Relaxed point defects in Ba2SnS4 (P21/c)

Each is one defect in a periodic cell, named by the atoms that it adds and removes. Nearby atoms may have rearranged, and its site needn't be the most stable one. Unless it was free, the lattice is the bulk crystal's, which may come from another functional.

One S vacancy (Ba16S31Sn8, charge +2), loosely relaxed in r2SCAN+rVV10:
55
Lattice="4.641 0 -11.0636 8.542 -8.4895 0.0246 -8.542 -8.4895 -0.0246" pbc="T T T"
Sn 2.066 -14.174 -10.897
Sn 1.997 -5.936 -10.919
S 3.622 -15.948 -10.553
S 3.624 -7.563 -10.319
S 0.424 -10.092 -10.094
S 6.128 -12.865 -9.862
S 9.071 -10.207 -9.887
S 6.229 -4.407 -9.889
Ba 3.606 -10.813 -9.67
Ba 7.386 -7.523 -9.295
Ba 3.533 -2.777 -9.347
Ba -1.057 -7.418 -9.228
S 1.277 -5.183 -8.767
S 1.649 -13.339 -8.684
S -3.014 -9.406 -7.916
Ba -0.629 -11.598 -7.486
S 5.496 -9.419 -7.49
Ba 3.475 -15.468 -7.358
Ba 7.874 -11.767 -7.303
Ba 3.289 -6.814 -7.088
S 9.318 -8.574 -6.846
S 0.715 -8.695 -6.67
S 6.489 -5.838 -6.681
S -2.185 -5.947 -6.571
S 3.371 -3.386 -6.135
Sn -3.623 -10.126 -5.712
Sn 8.495 -6.663 -5.681
Sn -0.345 -6.958 -5.386
Sn 5.792 -9.192 -5.142
S 1.515 -13.564 -4.906
S 1.2 -5.223 -4.921
S -1.789 -11.109 -4.526
S -4.698 -8.387 -4.45
S 6.727 -11.195 -4.302
S 3.83 -8.289 -4.182
Ba 1.277 -1.82 -4.01
Ba 1.155 -10.144 -3.718
S 7.451 -7.763 -3.737
Ba 5.163 -5.272 -3.723
Ba -3.356 -5.437 -3.617
S -0.97 -7.693 -3.194
S 3.248 -11.93 -2.277
S 3.225 -3.431 -2.288
Ba -3.059 -9.62 -1.957
Ba 1.017 -14.499 -1.656
Ba 1.08 -5.927 -1.661
Ba 5.8 -9.528 -1.56
S -1.548 -12.547 -1.307
S -1.615 -4.211 -1.156
S -4.483 -6.92 -1.058
S 4.179 -6.775 -0.972
S 0.841 -1.035 -0.801
S 1.157 -9.405 -0.544
Sn 2.483 -2.631 -0.165
Sn 2.656 -11.212 -0.094

One S vacancy (Ba16S31Sn8, charge +1, atomic moments summing to 0.7 μB), loosely relaxed in r2SCAN+rVV10:
55
Lattice="4.641 0 -11.0636 8.542 -8.4895 0.0246 -8.542 -8.4895 -0.0246" pbc="T T T"
Sn 2.085 -14.206 -10.893
Sn 1.997 -5.923 -10.927
S 3.665 -15.943 -10.506
S 3.611 -7.565 -10.351
S 0.412 -10.105 -10.08
S 6.141 -12.838 -9.876
S 9.083 -10.169 -9.904
S 6.216 -4.458 -9.859
Ba 3.567 -10.839 -9.757
Ba 3.529 -2.747 -9.363
Ba -1.104 -7.434 -9.267
Ba 7.328 -7.568 -9.233
S 1.268 -5.187 -8.774
S 1.668 -13.327 -8.704
S -3.014 -9.419 -7.889
S 5.352 -9.583 -7.676
Ba -0.632 -11.654 -7.462
Ba 3.42 -15.481 -7.324
Ba 7.84 -11.75 -7.307
Ba 3.283 -6.86 -7.099
S 9.263 -8.578 -6.755
S 0.683 -8.705 -6.711
S -2.206 -5.956 -6.6
S 6.492 -5.897 -6.598
S 3.345 -3.387 -6.129
Sn -3.64 -10.146 -5.694
Sn 8.48 -6.691 -5.49
Sn -0.36 -6.965 -5.417
Sn 5.902 -9.048 -5.348
S 1.552 -13.498 -5.005
S 1.185 -5.241 -4.939
S -1.797 -11.125 -4.511
S 6.716 -11.133 -4.356
S -4.693 -8.392 -4.425
S 3.854 -8.299 -4.221
Ba 1.222 -1.783 -3.947
Ba 1.214 -10.13 -3.775
Ba 5.163 -5.335 -3.686
Ba -3.311 -5.386 -3.638
S 7.696 -7.554 -3.369
S -0.979 -7.708 -3.224
S 3.292 -11.897 -2.268
S 3.208 -3.454 -2.287
Ba -3.067 -9.627 -1.956
Ba 5.764 -9.511 -1.693
Ba 1.087 -5.973 -1.671
Ba 1.079 -14.381 -1.636
S -1.574 -12.567 -1.327
S -1.595 -4.203 -1.162
S -4.466 -6.91 -1.084
S 4.163 -6.796 -0.923
S 0.857 -1.078 -0.716
S 1.159 -9.391 -0.615
Sn 2.663 -11.173 -0.094
Sn 2.493 -2.689 -0.138

One Ba vacancy (Ba15S32Sn8, charge -2), relaxed in r2SCAN+rVV10:
55
Lattice="4.641 0 -11.0636 8.542 -8.4895 0.0246 -8.542 -8.4895 -0.0246" pbc="T T T"
Sn 2.144 -5.575 -11.043
Sn 10.463 -6.054 -10.91
S 11.967 -7.867 -10.815
S 3.806 -7.175 -10.447
S 8.836 -10.12 -10.032
S 0.77 -10.151 -9.909
S 6.239 -13.051 -9.849
S 6.296 -4.266 -9.808
Ba 3.611 -2.257 -9.36
Ba 3.566 -11.493 -9.299
Ba -0.829 -7.421 -9.236
Ba 7.424 -7.411 -9.201
S 1.39 -4.93 -8.856
S 1.435 -13.911 -8.702
S 5.394 -9.355 -7.894
S -2.586 -9.504 -7.795
Ba 7.861 -11.664 -7.368
Ba -0.327 -11.746 -7.262
Ba 3.417 -6.586 -7.224
S 9.256 -8.784 -6.729
S 0.864 -8.453 -6.672
S -2.126 -5.951 -6.724
S 6.525 -5.902 -6.556
S 3.043 -11.586 -6.113
S 3.503 -3.274 -6.145
Sn -3.473 -10.049 -5.662
Sn 4.766 -9.995 -5.683
Sn 8.357 -7.018 -5.425
Sn -0.303 -6.751 -5.428
S 1.219 -4.985 -4.936
S 1.215 -13.755 -4.674
S 6.476 -11.203 -4.521
S -1.696 -11.111 -4.394
S 3.869 -8.198 -4.368
Ba 4.545 -13.9 -4.248
S -4.598 -8.506 -4.24
Ba 1.282 -1.789 -3.922
Ba 1.224 -10.034 -3.821
Ba 5.311 -5.325 -3.655
S 7.599 -7.828 -3.303
S -0.863 -7.542 -3.251
S 3.208 -11.894 -2.275
S 3.379 -3.366 -2.209
Ba 5.473 -9.586 -1.887
Ba -2.716 -9.515 -1.777
Ba 1.031 -5.672 -1.655
Ba 1.005 -14.64 -1.576
S -1.462 -3.764 -1.163
S -1.618 -12.802 -1.129
S 3.91 -6.875 -1.093
S -4.253 -6.728 -1.141
S 0.661 -9.716 -0.617
S -7.194 -9.305 -0.559
Sn 2.42 -11.234 -0.128
Sn -5.739 -11.097 -0.039

One Ba vacancy (Ba15S32Sn8, charge -1, atomic moments summing to 0.7 μB), relaxed in r2SCAN+rVV10:
55
Lattice="4.641 0 -11.0636 8.542 -8.4895 0.0246 -8.542 -8.4895 -0.0246" pbc="T T T"
Sn -1.25 -11.086 -11.039
Sn 10.6 -6.041 -10.981
Sn 2.102 -5.621 -11.046
S 12.197 -7.862 -10.569
S 3.715 -7.277 -10.49
S 8.928 -10.125 -10.02
S 6.239 -12.993 -9.902
S 0.657 -10.168 -9.913
S 6.234 -4.307 -9.758
Ba 3.572 -11.406 -9.325
Ba -0.919 -7.418 -9.247
Ba 7.486 -7.446 -9.201
Ba 3.497 -2.404 -9.21
S 1.585 -13.988 -8.756
S 1.377 -4.984 -8.842
S 5.418 -9.358 -7.878
S -2.623 -9.564 -7.827
Ba 7.839 -11.692 -7.363
Ba -0.318 -11.787 -7.238
Ba 3.394 -6.666 -7.22
S -2.167 -5.949 -6.762
S 9.214 -8.821 -6.711
S 0.802 -8.477 -6.678
S 6.526 -5.935 -6.563
S 3.049 -11.559 -6.114
S 3.533 -3.348 -6.055
Sn -3.484 -10.051 -5.667
Sn 4.78 -9.988 -5.664
Sn -0.351 -6.752 -5.453
Sn 8.349 -7.032 -5.413
S 1.196 -5.013 -4.973
S 1.247 -13.739 -4.813
S 6.495 -11.2 -4.508
S -1.682 -11.062 -4.391
Ba 4.57 -13.91 -4.266
S 3.902 -8.183 -4.346
S -4.63 -8.522 -4.245
Ba 1.231 -1.816 -3.957
Ba 1.23 -9.958 -3.826
Ba 5.26 -5.245 -3.712
S -0.964 -7.487 -3.269
S 7.653 -7.776 -3.234
S 3.225 -11.832 -2.306
S 3.276 -3.329 -2.135
Ba 5.567 -9.606 -1.871
Ba -2.767 -9.485 -1.771
Ba 1.12 -14.473 -1.699
Ba 1.022 -5.758 -1.641
S -1.557 -12.763 -1.185
S -4.315 -6.727 -1.157
S 4.046 -6.877 -1.091
S -1.431 -3.801 -1.083
S -7.331 -9.241 -0.687
S 0.787 -9.584 -0.59
Sn 2.486 -11.178 -0.135

One Sn vacancy (Ba16S32Sn7, charge -4), relaxed in r2SCAN+rVV10:
55
Lattice="4.641 0 -11.0636 8.542 -8.4895 0.0246 -8.542 -8.4895 -0.0246" pbc="T T T"
Sn 2.18 -14.24 -11.047
Sn 2.011 -5.928 -10.97
S 3.67 -15.997 -10.584
S 3.556 -7.682 -10.483
S 0.522 -10.174 -9.985
S 6.258 -4.457 -9.83
S 9.391 -10.022 -9.655
S 5.756 -13.255 -9.522
Ba 3.695 -11.066 -9.478
Ba 3.567 -2.566 -9.45
Ba 7.688 -7.558 -9.326
Ba -1.047 -7.408 -9.23
S 1.44 -13.515 -8.878
S 1.373 -5.2 -8.783
S -2.974 -9.341 -7.832
S 5.569 -9.279 -7.813
Ba 7.789 -11.652 -7.722
Ba 3.63 -15.098 -7.439
Ba -0.551 -11.724 -7.308
Ba 3.395 -6.941 -7.234
S 0.761 -8.787 -6.687
S 9.276 -8.495 -6.621
S 6.345 -5.897 -6.635
S -1.869 -5.937 -6.525
S 3.488 -11.88 -6.256
S 3.202 -3.208 -6.113
Sn -3.741 -10.023 -5.678
Sn 4.986 -10.151 -5.642
Sn -0.153 -7.029 -5.317
Sn 8.185 -6.824 -5.331
S 1.077 -13.479 -4.955
S 1.6 -5.53 -4.775
S 6.838 -11.13 -4.496
S -1.924 -11.037 -4.488
S 3.906 -8.413 -4.432
S -4.717 -8.235 -4.411
Ba 1.139 -1.54 -3.85
Ba 5.12 -5.315 -3.752
Ba -3.373 -5.269 -3.733
Ba 1.283 -10.22 -3.643
S -1.039 -7.653 -3.197
S 7.546 -7.574 -3.142
S 3.195 -12.062 -2.341
S 3.229 -3.317 -2.318
Ba -3.004 -9.551 -1.853
Ba 4.93 -9.695 -1.574
Ba 1.075 -6.063 -1.587
Ba 1.12 -14.129 -1.522
S -1.547 -12.409 -1.308
S -1.587 -4.194 -1.184
S -4.483 -6.905 -1.077
S 4.194 -6.641 -1.085
S 1.798 -8.944 -0.926
S 1.022 -1.029 -0.574
Sn 2.601 -2.713 -0.084

One Sn vacancy (Ba16S32Sn7, charge -3, atomic moments summing to 0.6 μB), loosely relaxed in r2SCAN+rVV10:
55
Lattice="4.641 0 -11.0636 8.542 -8.4895 0.0246 -8.542 -8.4895 -0.0246" pbc="T T T"
Sn 2.066 -14.284 -11.037
Sn 2.042 -5.982 -10.995
S 3.554 -16.044 -10.62
S 3.612 -7.741 -10.533
S 0.493 -10.166 -9.98
S 6.22 -4.451 -9.841
S 9.325 -10.045 -9.704
S 5.671 -13.293 -9.468
Ba 3.546 -11.152 -9.358
Ba 3.511 -2.575 -9.403
Ba 7.717 -7.523 -9.232
Ba -1.039 -7.409 -9.2
S 1.379 -13.565 -8.845
S 1.412 -5.244 -8.811
S 5.569 -9.341 -7.882
S -2.989 -9.345 -7.843
Ba 7.805 -11.705 -7.742
Ba 3.632 -15.129 -7.44
Ba -0.615 -11.718 -7.329
Ba 3.418 -6.972 -7.248
S 0.769 -8.791 -6.722
S 9.289 -8.49 -6.607
S 6.353 -5.91 -6.627
S -1.886 -5.963 -6.473
S 3.477 -11.861 -6.152
S 3.221 -3.207 -6.09
Sn 5.048 -10.141 -5.668
Sn -3.716 -10.02 -5.669
Sn -0.145 -7.055 -5.304
Sn 8.201 -6.808 -5.321
S 1.107 -13.473 -4.944
S 1.611 -5.532 -4.832
S 6.868 -11.149 -4.5
S -1.897 -11.047 -4.485
S 3.986 -8.406 -4.447
S -4.683 -8.223 -4.409
Ba 1.168 -1.501 -3.855
Ba 1.409 -10.241 -3.82
Ba 5.084 -5.303 -3.774
Ba -3.471 -5.228 -3.706
S -0.935 -7.734 -3.159
S 7.56 -7.541 -3.131
S 3.197 -3.319 -2.294
S 3.147 -11.966 -2.194
Ba -3.028 -9.557 -1.865
Ba 1.026 -5.852 -1.674
Ba 5.187 -9.712 -1.618
Ba 1.078 -14.114 -1.464
S -1.642 -12.447 -1.259
S -1.632 -4.186 -1.189
S 2.233 -8.6 -1.079
S -4.494 -6.91 -1.068
S 4.041 -6.727 -1.137
S 0.976 -1.004 -0.565
Sn 2.558 -2.68 -0.068

One interstitial S atom (Ba16S33Sn8, charge -2), loosely relaxed in r2SCAN+rVV10:
57
Lattice="4.641 0 -11.0636 8.542 -8.4895 0.0246 -8.542 -8.4895 -0.0246" pbc="T T T"
Sn 2.035 -14.325 -10.987
S 3.546 -16.085 -10.521
S 2.989 -7.957 -10.072
S 0.686 -10.086 -9.958
S 9.047 -10.124 -10.022
S 4.558 -6.512 -9.961
S 6.189 -12.895 -9.874
S 6.505 -4.288 -9.825
Ba 3.689 -2.808 -9.637
Ba 3.621 -11.085 -9.451
Ba -0.94 -7.411 -9.261
Ba 7.561 -7.388 -9.23
S 1.236 -5.081 -8.9
S 1.467 -13.635 -8.774
S -2.95 -9.44 -7.892
S 5.595 -9.306 -7.878
Ba 7.913 -11.667 -7.366
Ba -0.358 -11.633 -7.322
Ba 3.387 -15.53 -7.235
Ba 3.275 -6.611 -7.139
S 9.295 -8.789 -6.662
S 0.673 -8.51 -6.651
S -2.275 -5.869 -6.605
S 6.593 -5.871 -6.575
S 2.967 -11.437 -6.301
S 3.559 -3.498 -6.132
Sn 4.721 -9.931 -5.764
Sn -3.54 -10.174 -5.696
Sn 8.375 -6.963 -5.408
Sn -0.397 -6.784 -5.419
S 1.101 -4.993 -5.016
S 1.519 -13.88 -4.889
S 6.436 -11.052 -4.579
S -1.661 -11.07 -4.455
S -4.607 -8.471 -4.415
S 3.841 -8.17 -4.36
Ba 1.271 -10.021 -3.824
Ba 5.282 -5.265 -3.726
Ba 1 -1.791 -3.671
Ba -3.286 -5.328 -3.566
S 7.574 -7.647 -3.259
S -0.909 -7.546 -3.193
S 3.251 -11.881 -2.254
S 3.354 -3.276 -2.286
Ba -2.874 -9.537 -1.879
Ba 5.576 -9.544 -1.887
Ba 1.115 -5.654 -1.73
S -0.899 -3.38 -1.683
Ba 1.049 -14.496 -1.633
S -1.568 -12.599 -1.232
S -4.667 -7.038 -1.182
S 4.086 -6.777 -1.102
S 0.957 -9.448 -0.66
S -7.358 -9.271 -0.42
Sn 2.546 -11.124 -0.097
Sn -5.805 -11.007 -0.119
Sn -2.683 -5.799 -0.132

One interstitial S atom (Ba16S33Sn8, charge -1, atomic moments summing to 0.7 μB), loosely relaxed in r2SCAN+rVV10:
57
Lattice="4.641 0 -11.0636 8.542 -8.4895 0.0246 -8.542 -8.4895 -0.0246" pbc="T T T"
Sn 2.045 -14.313 -10.981
S 3.589 -16.054 -10.53
S 0.613 -10.099 -9.987
S 9.038 -10.09 -10.011
S 2.936 -8.062 -9.975
S 4.497 -6.589 -9.952
S 6.215 -12.874 -9.887
S 6.408 -4.305 -9.855
Ba 3.63 -2.742 -9.484
Ba 3.624 -11.11 -9.381
Ba -0.91 -7.383 -9.283
Ba 7.532 -7.385 -9.237
S 1.324 -5.035 -8.951
S 1.443 -13.614 -8.78
S -2.902 -9.409 -7.908
S 5.617 -9.313 -7.813
Ba 7.922 -11.652 -7.391
Ba 3.402 -15.489 -7.282
Ba -0.385 -11.627 -7.336
Ba 3.298 -6.644 -7.096
S 9.317 -8.749 -6.721
S 0.687 -8.494 -6.661
S -2.23 -5.855 -6.671
S 6.582 -5.851 -6.585
S 3.136 -11.536 -6.147
S 3.521 -3.421 -6.14
Sn -3.508 -10.143 -5.713
Sn 4.835 -9.951 -5.665
Sn 8.371 -6.95 -5.436
Sn -0.403 -6.775 -5.414
S 1.119 -5.002 -4.985
S 1.511 -13.861 -4.923
S -1.662 -11.054 -4.457
S 6.605 -11.059 -4.504
S -4.603 -8.445 -4.437
S 3.905 -8.188 -4.307
Ba 1.208 -1.739 -3.869
Ba 1.276 -9.973 -3.825
Ba -3.474 -5.278 -3.751
Ba 5.326 -5.28 -3.713
S 7.63 -7.666 -3.28
S -0.976 -7.507 -3.205
S 3.226 -11.811 -2.271
S 3.356 -3.335 -2.303
Ba -2.874 -9.524 -1.86
Ba 5.648 -9.522 -1.826
Ba 1.04 -14.419 -1.663
Ba 1.112 -5.717 -1.728
S -1.468 -3.856 -1.385
S -1.571 -12.57 -1.215
S -4.591 -6.89 -1.218
S 4.104 -6.785 -1.094
S 0.938 -9.406 -0.638
S 1.071 -0.932 -0.635
Sn -5.85 -11.054 -0.154
Sn 2.543 -11.08 -0.105
Sn -2.585 -5.806 -0.114

One interstitial Ba atom (Ba17S32Sn8, charge +2), relaxed in r2SCAN+rVV10:
57
Lattice="4.641 0 -11.0636 8.542 -8.4895 0.0246 -8.542 -8.4895 -0.0246" pbc="T T T"
Sn 7.186 -2.958 -11.052
Sn 10.454 -5.82 -10.954
Sn 1.813 -5.841 -10.909
S 3.065 -7.741 -10.251
S 11.604 -7.8 -10.173
S 0.169 -9.981 -10.024
S 6.175 -12.946 -9.94
S 9.046 -10.132 -9.941
S 6.208 -4.586 -9.601
Ba 3.515 -10.954 -9.368
Ba 3.506 -2.644 -9.273
Ba 7.742 -7.41 -9.104
S 1.466 -13.457 -8.81
Ba -0.528 -7.224 -8.793
S 1.472 -4.939 -8.673
S -2.846 -9.231 -7.926
S 5.624 -9.259 -7.836
Ba 7.859 -11.584 -7.363
Ba 3.478 -15.247 -7.177
Ba -0.428 -11.659 -7.229
Ba 3.586 -6.683 -7.148
S 9.434 -8.709 -6.674
S 0.905 -8.461 -6.498
S -2.044 -5.813 -6.508
S 6.669 -5.96 -6.421
S 3.343 -11.553 -6.101
S 3.717 -3.335 -6.074
Sn -3.374 -9.99 -5.667
Sn 5.006 -9.943 -5.617
Sn 8.51 -6.978 -5.29
S 1.546 -13.685 -5.162
Sn -0.213 -6.711 -5.237
S 1.444 -5.09 -4.799
S 6.805 -10.997 -4.416
S -1.563 -10.944 -4.368
S -4.523 -8.341 -4.376
S 4.143 -8.153 -4.29
Ba 1.467 -1.894 -4.05
Ba 1.431 -9.72 -3.75
Ba -3.412 -5.209 -3.716
Ba 5.279 -5.218 -3.698
S -0.952 -7.489 -3.122
S 8.104 -7.608 -2.967
S 3.412 -11.554 -2.259
Ba 1.054 -13.443 -2.161
S 3.458 -3.367 -2.138
Ba -2.902 -9.469 -1.759
Ba 5.779 -9.485 -1.765
Ba 0.995 -5.723 -1.578
S -1.657 -12.574 -1.131
S 4.016 -6.826 -1.093
S -4.733 -6.712 -1.101
S -1.763 -4.209 -1.116
S 0.491 -2.104 -0.977
S 0.854 -9.501 -0.555
Ba -7.395 -7.935 -0.212
Sn 2.573 -11.059 -0.036

One interstitial Sn atom (Ba16S32Sn9, charge +4), relaxed in r2SCAN+rVV10:
57
Lattice="4.641 0 -11.0636 8.542 -8.4895 0.0246 -8.542 -8.4895 -0.0246" pbc="T T T"
Sn 8.794 -12.724 -10.964
Sn 6.513 -10.523 -11.038
Sn 1.951 -14.331 -10.861
Sn 2.549 -6.343 -10.862
S 3.521 -16.04 -10.374
S 8.957 -10.373 -10.035
S 0.5 -10.116 -10.031
S 4.046 -7.881 -10
S 6.099 -4.364 -9.965
S 6.496 -12.877 -9.895
Ba 3.586 -2.404 -9.396
Ba -1.14 -7.549 -9.207
Ba 3.353 -11.171 -9.135
Ba 7.522 -7.327 -9.111
S 1.454 -5.234 -8.951
S 1.279 -13.579 -8.686
S 5.74 -9.538 -7.836
S -3.037 -9.302 -7.717
Ba -0.85 -11.657 -7.485
Ba 3.377 -15.325 -7.133
Ba 8.208 -11.768 -7.101
Ba 3.444 -6.846 -6.974
S 0.761 -8.76 -6.831
S 9.292 -8.645 -6.701
S -2.031 -5.956 -6.544
S 6.442 -5.905 -6.546
S 3.22 -3.248 -6.167
S 3.641 -12.007 -6.101
Sn 5.13 -10.197 -5.61
Sn -3.704 -10.116 -5.573
Sn -0.204 -7.042 -5.472
Sn 8.301 -6.896 -5.393
S 1.399 -5.379 -4.978
S 1.44 -13.85 -4.75
S -1.817 -11.138 -4.489
Ba 1.394 -10.65 -4.355
S 6.858 -11.19 -4.261
S 3.931 -8.555 -4.349
S -4.597 -8.331 -4.243
Ba -3.527 -5.269 -3.795
Ba 1.286 -1.535 -3.818
Ba 5.258 -5.365 -3.634
S 7.539 -7.663 -3.268
S -1.07 -7.619 -3.197
S 3.282 -3.381 -2.308
S 0.322 -8.75 -2.123
S 3.12 -11.771 -1.963
Ba -2.861 -9.767 -1.868
Ba 5.657 -9.48 -1.779
Ba 1.177 -5.733 -1.822
Ba 0.936 -14.577 -1.557
S -1.535 -12.615 -1.039
S 4.038 -6.872 -1
S -1.814 -4.263 -1.043
S -4.29 -6.704 -0.892
S 0.996 -0.924 -0.596
Sn 2.583 -2.629 -0.149

One interstitial Sn atom (Ba16S32Sn9, charge +2), loosely relaxed in r2SCAN+rVV10:
57
Lattice="4.641 0 -11.0636 8.542 -8.4895 0.0246 -8.542 -8.4895 -0.0246" pbc="T T T"
Sn 2.049 -14.063 -11.068
Sn 2.021 -6.027 -10.958
S 3.678 -7.638 -10.429
Sn 3.969 -0.473 -10.346
S 4.167 -15.054 -10.17
S 0.586 -10.119 -9.977
S 6.345 -12.801 -9.873
S 9.3 -10.217 -9.894
S 6.287 -4.398 -9.885
Ba 3.717 -10.993 -9.51
Ba 7.592 -7.501 -9.239
Ba -1.045 -7.418 -9.238
Ba 3.5 -3.408 -8.996
S 1.303 -13.549 -8.895
S 1.282 -5.427 -8.723
S -3.24 -9.371 -8.07
S 5.702 -9.44 -7.75
Ba -0.616 -11.718 -7.359
Ba 8.075 -11.726 -7.301
Ba 3.3 -7.242 -7.162
Ba 3.266 -14.951 -6.957
S 0.598 -8.835 -6.727
S 9.261 -8.501 -6.659
S 6.236 -5.927 -6.681
S -2.058 -5.958 -6.574
S 3.376 -11.836 -6.152
S 3.034 -3.181 -5.926
Sn -3.873 -9.972 -5.727
Sn 4.999 -10.213 -5.609
Sn -0.257 -7.032 -5.403
Sn 8.073 -6.842 -5.403
S 1.007 -13.505 -5.005
S 1.466 -5.492 -4.882
S -2.023 -10.998 -4.631
S 6.855 -11.169 -4.41
S -4.707 -8.192 -4.361
S 3.909 -8.497 -4.326
Ba 1.21 -10.256 -3.863
Ba 1.191 -1.515 -3.861
Ba 5.027 -5.297 -3.802
Ba -3.157 -5.355 -3.631
S -0.919 -7.722 -3.209
S 7.549 -7.582 -3.171
S 3.332 -11.912 -2.277
S 3.142 -3.367 -2.254
Ba 5.582 -9.729 -1.908
Ba -2.993 -9.552 -1.916
Ba 1.172 -14.214 -1.798
Ba 1.129 -6.043 -1.625
S -1.56 -12.427 -1.39
S -4.461 -6.886 -1.111
S 4.343 -6.923 -1.054
S -1.53 -4.217 -1.058
S -7.143 -9.133 -0.701
S 1.315 -9.349 -0.605
Sn 2.795 -11.118 -0.057
Sn 2.694 -2.665 -0.044

One interstitial Sn atom (Ba16S32Sn9, charge +3, atomic moments summing to 0.7 μB), loosely relaxed in r2SCAN+rVV10:
57
Lattice="4.641 0 -11.0636 8.542 -8.4895 0.0246 -8.542 -8.4895 -0.0246" pbc="T T T"
Sn 1.967 -14.333 -10.865
Sn 8.735 -12.674 -10.929
Sn 2.497 -6.292 -10.85
S 3.537 -16.041 -10.372
S 8.89 -10.251 -10.012
S 0.509 -10.155 -10.013
S 4.042 -7.84 -10.044
S 6.37 -12.81 -9.871
S 6.122 -4.375 -9.937
Ba 3.561 -2.456 -9.403
Ba -1.096 -7.532 -9.237
Ba 3.403 -11.156 -9.145
Ba 7.521 -7.339 -9.106
S 1.5 -5.261 -8.844
S 1.302 -13.587 -8.684
S 5.717 -9.49 -7.761
S -3.028 -9.309 -7.76
Ba -0.836 -11.664 -7.483
Ba 3.401 -15.319 -7.129
Ba 8.17 -11.745 -7.142
Ba 3.482 -6.89 -7.002
S 0.78 -8.759 -6.871
S 9.304 -8.642 -6.683
S -2.017 -5.954 -6.544
S 6.456 -5.905 -6.529
S 3.22 -3.237 -6.169
S 3.65 -12.008 -6.089
Sn 5.121 -10.194 -5.562
Sn -3.699 -10.103 -5.606
Sn -0.17 -7.038 -5.506
Sn 8.303 -6.906 -5.37
S 1.429 -5.392 -4.966
S 1.43 -13.84 -4.757
S -1.837 -11.142 -4.496
Ba 1.366 -10.636 -4.383
S 3.914 -8.551 -4.312
S -4.607 -8.332 -4.272
S 6.867 -11.198 -4.248
Ba 1.285 -1.555 -3.813
Ba -3.505 -5.271 -3.73
Ba 5.24 -5.372 -3.628
S -1.074 -7.659 -3.277
S 7.547 -7.662 -3.238
S 3.27 -3.395 -2.298
S 0.287 -8.781 -2.14
S 3.024 -11.714 -2.011
Ba -2.879 -9.75 -1.859
Ba 5.646 -9.506 -1.761
Ba 1.155 -5.78 -1.802
Ba 0.961 -14.546 -1.551
S -1.547 -12.617 -1.063
S -1.661 -4.291 -1.095
S 4.05 -6.868 -0.993
S -4.238 -6.871 -0.943
S 1.005 -0.931 -0.588
Sn 2.584 -2.642 -0.133
Sn 1.845 -10.484 -0.032

One interstitial Sn atom (Ba16S32Sn9, charge +1, atomic moments summing to 0.6 μB), loosely relaxed in r2SCAN+rVV10:
57
Lattice="4.641 0 -11.0636 8.542 -8.4895 0.0246 -8.542 -8.4895 -0.0246" pbc="T T T"
Sn 2.054 -14.104 -11.057
Sn 2.052 -5.958 -10.91
Sn 4.053 -0.547 -10.735
S 3.712 -7.567 -10.374
S 4.129 -15.138 -10.218
S 6.311 -12.808 -9.877
S 9.252 -10.194 -9.911
S 0.591 -10.123 -9.917
S 6.225 -4.334 -9.839
Ba 3.669 -11.035 -9.471
Ba 7.564 -7.491 -9.247
Ba -1.08 -7.44 -9.225
Ba 3.424 -3.252 -8.951
S 1.297 -13.589 -8.874
S 1.255 -5.379 -8.694
S -3.435 -9.297 -8.24
S 5.641 -9.415 -7.768
Ba -0.608 -11.737 -7.302
Ba 7.983 -11.727 -7.32
Ba 3.308 -7.127 -7.147
Ba 3.278 -15.117 -6.997
S 0.603 -8.786 -6.704
S 9.235 -8.593 -6.688
S 6.288 -5.959 -6.66
S -2.095 -5.967 -6.564
S 3.354 -11.867 -6.182
S 3.329 -3.198 -5.863
Sn -3.619 -9.868 -5.708
Sn 4.941 -10.208 -5.631
Sn -0.267 -6.983 -5.385
Sn 8.104 -6.922 -5.387
S 1.062 -13.6 -5.016
S 1.395 -5.365 -4.891
S -1.855 -11.05 -4.47
S 6.798 -11.161 -4.43
S 3.864 -8.471 -4.358
S -4.748 -8.212 -4.261
Ba 1.275 -1.663 -3.933
Ba 1.181 -10.244 -3.846
Ba 5.1 -5.254 -3.791
Ba -3.207 -5.372 -3.623
S -0.92 -7.689 -3.192
S 7.562 -7.655 -3.162
S 3.272 -11.939 -2.282
S 3.179 -3.441 -2.186
Ba 5.49 -9.722 -1.95
Ba -3.01 -9.541 -1.888
Ba 1.168 -14.274 -1.808
Ba 1.116 -5.996 -1.604
S -1.568 -12.428 -1.342
S 4.309 -6.911 -1.062
S -1.535 -4.167 -1.064
S -4.416 -6.846 -1.047
S -6.938 -9.083 -0.87
S 1.274 -9.353 -0.617
Sn 2.754 -11.122 -0.067
Sn -5.841 -11.141 -0.035
